Relaxed structures: P-3m1 SrMg2As2(0001) on F-43m ZnSe(110)

5 cells of SrMg2As2(0001) on 4 of ZnSe(110), with [1-100] along [1-10]; the film is strained by +4.7% and +2.6% in the plane and −2.0% along its normal. The learned potential PET-MAD placed the film on the substrate, for up to three pairs of terminations. DFT then relaxed up to 6 Å on each side of the interface, with the rest of the substrate held and the rest of the film rigid, and the same atoms of each slab alone.

The interface (30 As, 30 Mg, 40 Se, 15 Sr and 40 Zn atoms), relaxed in r2SCAN+rVV10:
155
Lattice="-7.9828 0 0 -3.9914 -11.2894 0 0 0 53.76" pbc="T T F"
Se -7.986 -6.933 6.953
Se -3.995 -6.933 6.953
Se -7.986 -1.288 6.953
Se -3.995 -1.288 6.953
Zn -9.983 -8.054 7.585
Zn -5.992 -8.054 7.585
Zn -5.992 -2.409 7.585
Zn -2 -2.409 7.585
Zn -7.982 -5.657 9.021
Zn -3.991 -5.657 9.021
Zn -7.982 -0.012 9.021
Zn -3.991 -0.012 9.021
Se -9.979 -9.882 9.123
Se -5.988 -9.882 9.123
Se -5.988 -4.237 9.123
Se -1.996 -4.237 9.123
Zn -9.977 -8.457 11.121
Zn -5.986 -8.457 11.121
Se -7.982 -7.038 11.077
Se -3.991 -7.038 11.077
Zn -5.986 -2.812 11.121
Zn -1.994 -2.812 11.121
Se -7.982 -1.393 11.077
Se -3.991 -1.393 11.077
Se -9.979 -9.878 13.091
Se -5.987 -9.878 13.091
Zn -7.983 -5.645 13.091
Zn -3.991 -5.645 13.091
Se -5.987 -4.234 13.091
Se -1.996 -4.234 13.091
Zn -3.991 0 13.091
Zn 0 0 13.091
Zn -9.979 -8.467 15.086
Zn -5.987 -8.467 15.086
Se -7.983 -7.056 15.086
Se -3.991 -7.056 15.086
Zn -5.987 -2.822 15.086
Zn -1.996 -2.822 15.086
Se -7.983 -1.411 15.086
Se -3.991 -1.411 15.086
Se -9.979 -9.878 17.082
Se -5.987 -9.878 17.082
Zn -7.983 -5.645 17.082
Zn -3.991 -5.645 17.082
Se -5.987 -4.234 17.082
Se -1.996 -4.234 17.082
Zn -3.991 0 17.082
Zn 0 0 17.082
Zn -9.979 -8.467 19.078
Zn -5.987 -8.467 19.078
Se -7.983 -7.056 19.078
Se -3.991 -7.056 19.078
Zn -5.987 -2.822 19.078
Zn -1.996 -2.822 19.078
Se -7.983 -1.411 19.078
Se -3.991 -1.411 19.078
Zn -7.973 -11.256 21.011
Se -6 -4.279 21.03
Se -1.976 -4.256 21.034
Se -9.986 -9.899 21.052
Se -5.98 -9.862 21.058
Zn -3.976 -5.646 21.095
Zn -0.011 -0.028 21.125
Zn -7.992 -5.713 21.153
Zn -9.93 -8.486 23.021
Zn -6.014 -8.328 22.976
Zn -6.007 -2.834 22.977
Zn -1.973 -2.845 23
Se -3.998 -1.453 22.952
Se -3.934 -7.091 23.081
Se -7.973 -1.426 23.168
Se -8.022 -6.988 23.26
Zn -8.01 -10.929 24.461
Se -5.936 -9.892 24.834
Se -5.874 -4.348 24.855
Se -2.179 -4.168 24.988
Se -9.994 -9.829 25.128
Zn -3.985 -5.961 25.261
Zn -7.991 -0.077 25.276
Zn -8.034 -5.227 25.361
Mg -9.448 -7.424 27.239
Mg -1.699 -2.765 27.151
Mg -5.667 -9.295 27.271
Mg -5.554 -4.593 27.353
Mg -5.44 -0.256 27.371
As -4.132 -7.005 27.593
As -0.202 -0.453 27.751
As -8.182 -5.052 27.94
As -4.194 -2.494 28.168
As -8.134 -9.397 28.343
Sr -10.814 -9.387 29.925
Sr -6.856 -7.112 29.932
Sr -2.86 -4.862 29.855
Sr -6.85 -2.585 29.889
Sr -2.826 -0.369 29.925
As -5.48 -9.374 31.773
As -9.52 -7.109 31.784
As -5.51 -4.867 31.768
As -1.505 -2.616 31.776
As -5.531 -0.349 31.796
Mg -8.164 -9.378 32.568
Mg -4.172 -7.12 32.568
Mg -8.164 -4.862 32.568
Mg -4.172 -2.604 32.568
Mg -0.181 -0.346 32.568
Mg -5.513 -9.38 34.463
Mg -9.505 -7.122 34.463
Mg -5.513 -4.864 34.463
Mg -1.522 -2.606 34.463
Mg -5.513 -0.349 34.463
As -8.167 -9.379 35.248
As -4.175 -7.121 35.248
As -8.167 -4.863 35.248
As -4.175 -2.605 35.248
As -0.184 -0.347 35.248
Sr -10.83 -9.38 37.138
Sr -6.838 -7.123 37.138
Sr -2.847 -4.865 37.138
Sr -6.838 -2.607 37.138
Sr -2.847 -0.349 37.138
As -5.511 -9.378 39.027
As -9.502 -7.12 39.027
As -5.511 -4.862 39.027
As -1.52 -2.604 39.027
As -5.511 -0.346 39.027
Mg -8.164 -9.378 39.81
Mg -4.172 -7.12 39.81
Mg -8.164 -4.862 39.81
Mg -4.172 -2.604 39.81
Mg -0.181 -0.346 39.81
Mg -5.513 -9.38 41.706
Mg -9.505 -7.122 41.706
Mg -5.513 -4.864 41.706
Mg -1.522 -2.606 41.706
Mg -5.513 -0.349 41.706
As -8.167 -9.379 42.49
As -4.175 -7.121 42.49
As -8.167 -4.863 42.49
As -4.175 -2.605 42.49
As -0.184 -0.347 42.49
Sr -10.83 -9.38 44.354
Sr -6.839 -7.122 44.354
Sr -2.847 -4.864 44.354
Sr -6.839 -2.606 44.354
Sr -2.847 -0.348 44.354
As -5.526 -9.379 46.317
As -9.517 -7.121 46.317
As -5.526 -4.864 46.317
As -1.534 -2.606 46.317
As -5.526 -0.348 46.317
Mg -8.178 -9.376 46.843
Mg -4.187 -7.118 46.843
Mg -8.178 -4.861 46.843
Mg -4.187 -2.603 46.843
Mg -0.196 -0.345 46.843

The strained slab of P-3m1 SrMg2As2(0001) alone (30 As, 30 Mg and 15 Sr atoms), relaxed in r2SCAN+rVV10:
75
Lattice="-7.9828 0 0 -3.9914 -11.2894 0 0 0 33.6" pbc="T T F"
Mg -5.507 -9.378 7.091
Mg -9.498 -7.12 7.091
Mg -5.507 -4.862 7.091
Mg -1.515 -2.604 7.091
Mg -5.507 -0.346 7.091
As -8.159 -9.378 7.62
As -4.168 -7.121 7.62
As -8.159 -4.863 7.62
As -4.168 -2.605 7.62
As -0.177 -0.347 7.62
Sr -10.832 -9.378 9.582
Sr -6.84 -7.121 9.582
Sr -2.849 -4.863 9.582
Sr -6.841 -2.605 9.582
Sr -2.849 -0.347 9.582
As -5.512 -9.379 11.447
As -9.503 -7.121 11.447
As -5.512 -4.863 11.447
As -1.52 -2.605 11.447
As -5.512 -0.347 11.447
Mg -8.165 -9.378 12.234
Mg -4.174 -7.12 12.234
Mg -8.165 -4.862 12.234
Mg -4.174 -2.604 12.234
Mg -0.182 -0.346 12.234
Mg -5.515 -9.38 14.129
Mg -9.506 -7.122 14.129
Mg -5.515 -4.864 14.129
Mg -1.523 -2.606 14.129
Mg -5.515 -0.348 14.129
As -8.168 -9.379 14.914
As -4.177 -7.121 14.914
As -8.168 -4.863 14.914
As -4.177 -2.605 14.914
As -0.185 -0.347 14.914
Sr -10.831 -9.38 16.804
Sr -6.84 -7.123 16.804
Sr -2.848 -4.865 16.804
Sr -6.84 -2.607 16.804
Sr -2.848 -0.349 16.804
As -5.513 -9.378 18.694
As -9.504 -7.12 18.694
As -5.513 -4.862 18.694
As -1.521 -2.604 18.694
As -5.513 -0.346 18.694
Mg -8.165 -9.378 19.477
Mg -4.174 -7.12 19.477
Mg -8.165 -4.862 19.477
Mg -4.174 -2.604 19.477
Mg -0.182 -0.346 19.477
Mg -5.515 -9.38 21.372
Mg -9.506 -7.122 21.372
Mg -5.515 -4.864 21.372
Mg -1.523 -2.606 21.372
Mg -5.515 -0.348 21.372
As -8.168 -9.379 22.156
As -4.177 -7.121 22.156
As -8.168 -4.863 22.156
As -4.177 -2.605 22.156
As -0.185 -0.347 22.156
Sr -10.832 -9.38 24.02
Sr -6.84 -7.122 24.02
Sr -2.849 -4.864 24.02
Sr -6.84 -2.606 24.02
Sr -2.849 -0.348 24.02
As -5.527 -9.379 25.983
As -9.519 -7.121 25.983
As -5.527 -4.863 25.983
As -1.536 -2.606 25.983
As -5.527 -0.348 25.983
Mg -8.18 -9.376 26.509
Mg -4.189 -7.118 26.509
Mg -8.18 -4.86 26.509
Mg -4.189 -2.603 26.509
Mg -0.197 -0.345 26.509
